Relaxed structures from a DFT study of CH3CCH adsorbed on Mo(110)

They can include metastable forms and reference structures, such as a clean host or a free molecule. Learned potentials proposed many of the starting structures, and made any amorphous part.

A slab (C3H4Mo64), relaxed in rev-vdW-DF2 with the first 32 atoms held:
71
Lattice="10.9074 0 0 -3.6358 10.2836 0 0 0 22.5" pbc="T T F"
Mo 0 0 6
Mo 2.727 0 6
Mo 5.454 0 6
Mo 8.181 0 6
Mo -0.909 2.571 6
Mo 1.818 2.571 6
Mo 4.545 2.571 6
Mo 7.272 2.571 6
Mo -1.818 5.142 6
Mo 0.909 5.142 6
Mo 3.636 5.142 6
Mo 6.363 5.142 6
Mo -2.727 7.713 6
Mo 0 7.713 6
Mo 2.727 7.713 6
Mo 5.454 7.713 6
Mo 0.909 1.285 8.226
Mo 3.636 1.285 8.226
Mo 6.363 1.285 8.226
Mo 9.089 1.285 8.226
Mo 0 3.856 8.226
Mo 2.727 3.856 8.226
Mo 5.454 3.856 8.226
Mo 8.181 3.856 8.226
Mo -0.909 6.427 8.226
Mo 1.818 6.427 8.226
Mo 4.545 6.427 8.226
Mo 7.272 6.427 8.226
Mo -1.818 8.998 8.226
Mo 0.909 8.998 8.226
Mo 3.636 8.998 8.226
Mo 6.363 8.998 8.226
Mo 0.924 5.163 10.441
Mo 4.53 10.262 10.441
Mo 5.453 -0.001 10.463
Mo 10.899 0.002 10.476
Mo -0.908 2.57 10.477
Mo 1.813 2.578 10.476
Mo 4.545 2.571 10.455
Mo 7.276 2.562 10.475
Mo -1.809 5.14 10.475
Mo 3.637 5.141 10.463
Mo 6.36 5.144 10.453
Mo -2.727 7.712 10.455
Mo 0 7.713 10.463
Mo 2.727 7.712 10.464
Mo 5.455 7.712 10.463
Mo -0.908 10.283 10.454
Mo 3.64 1.288 12.594
Mo 6.345 1.294 12.602
Mo 2.743 3.849 12.6
Mo 5.457 3.854 12.6
Mo 8.15 3.878 12.646
Mo -0.923 6.441 12.602
Mo 1.802 6.406 12.595
Mo 4.536 6.434 12.597
Mo 7.276 6.425 12.6
Mo -1.819 8.993 12.594
Mo 0.917 8.992 12.598
Mo 3.651 9.02 12.595
Mo 6.375 8.985 12.6
Mo 0.931 1.27 12.658
Mo 9.081 1.267 12.661
Mo 0.014 3.869 12.662
C -0.327 2.158 14.18
C 9.417 2.982 14.151
H 8.99 3.283 15.126
H 1.188 1.081 15.342
C 0.294 1.715 15.491
H 10.477 1.124 16.076
H 0.609 2.592 16.079

A slab (C3H4Mo64), relaxed in rev-vdW-DF2 with the first 32 atoms held:
71
Lattice="10.9074 0 0 -3.6358 10.2836 0 0 0 22.5" pbc="T T F"
Mo 0 0 6
Mo 2.727 0 6
Mo 5.454 0 6
Mo 8.181 0 6
Mo -0.909 2.571 6
Mo 1.818 2.571 6
Mo 4.545 2.571 6
Mo 7.272 2.571 6
Mo -1.818 5.142 6
Mo 0.909 5.142 6
Mo 3.636 5.142 6
Mo 6.363 5.142 6
Mo -2.727 7.713 6
Mo 0 7.713 6
Mo 2.727 7.713 6
Mo 5.454 7.713 6
Mo 0.909 1.285 8.226
Mo 3.636 1.285 8.226
Mo 6.363 1.285 8.226
Mo 9.089 1.285 8.226
Mo 0 3.856 8.226
Mo 2.727 3.856 8.226
Mo 5.454 3.856 8.226
Mo 8.181 3.856 8.226
Mo -0.909 6.427 8.226
Mo 1.818 6.427 8.226
Mo 4.545 6.427 8.226
Mo 7.272 6.427 8.226
Mo -1.818 8.998 8.226
Mo 0.909 8.998 8.226
Mo 3.636 8.998 8.226
Mo 6.363 8.998 8.226
Mo -0.909 2.568 10.449
Mo 7.292 2.558 10.445
Mo 0.89 5.154 10.446
Mo 5.451 0 10.475
Mo 1.814 2.565 10.456
Mo 4.538 2.566 10.489
Mo -1.816 5.146 10.45
Mo 3.644 5.146 10.491
Mo 6.37 5.149 10.451
Mo -2.726 7.716 10.465
Mo -0.003 7.723 10.45
Mo 2.729 7.713 10.475
Mo 5.449 7.712 10.467
Mo -0.905 10.278 10.457
Mo 4.546 10.275 10.456
Mo 7.269 10.278 10.47
Mo 6.457 1.229 12.611
Mo 0.901 1.294 12.582
Mo 9.091 1.278 12.609
Mo 5.615 3.769 12.636
Mo 8.19 3.847 12.611
Mo -0.005 3.865 12.607
Mo 2.58 3.94 12.647
Mo -0.911 6.44 12.61
Mo 7.285 6.423 12.581
Mo 1.719 6.49 12.591
Mo -1.788 9.03 12.593
Mo 3.639 8.962 12.608
Mo 6.339 8.966 12.596
Mo 0.901 9.054 12.619
Mo 3.69 1.393 12.679
Mo 4.5 6.322 12.7
C 4.035 3.127 14.091
C 4.167 4.567 14.091
H 4.017 2.61 15.066
H 4.378 6.498 15.122
C 4.247 5.411 15.346
H 3.322 5.334 15.938
H 5.114 5.117 15.959
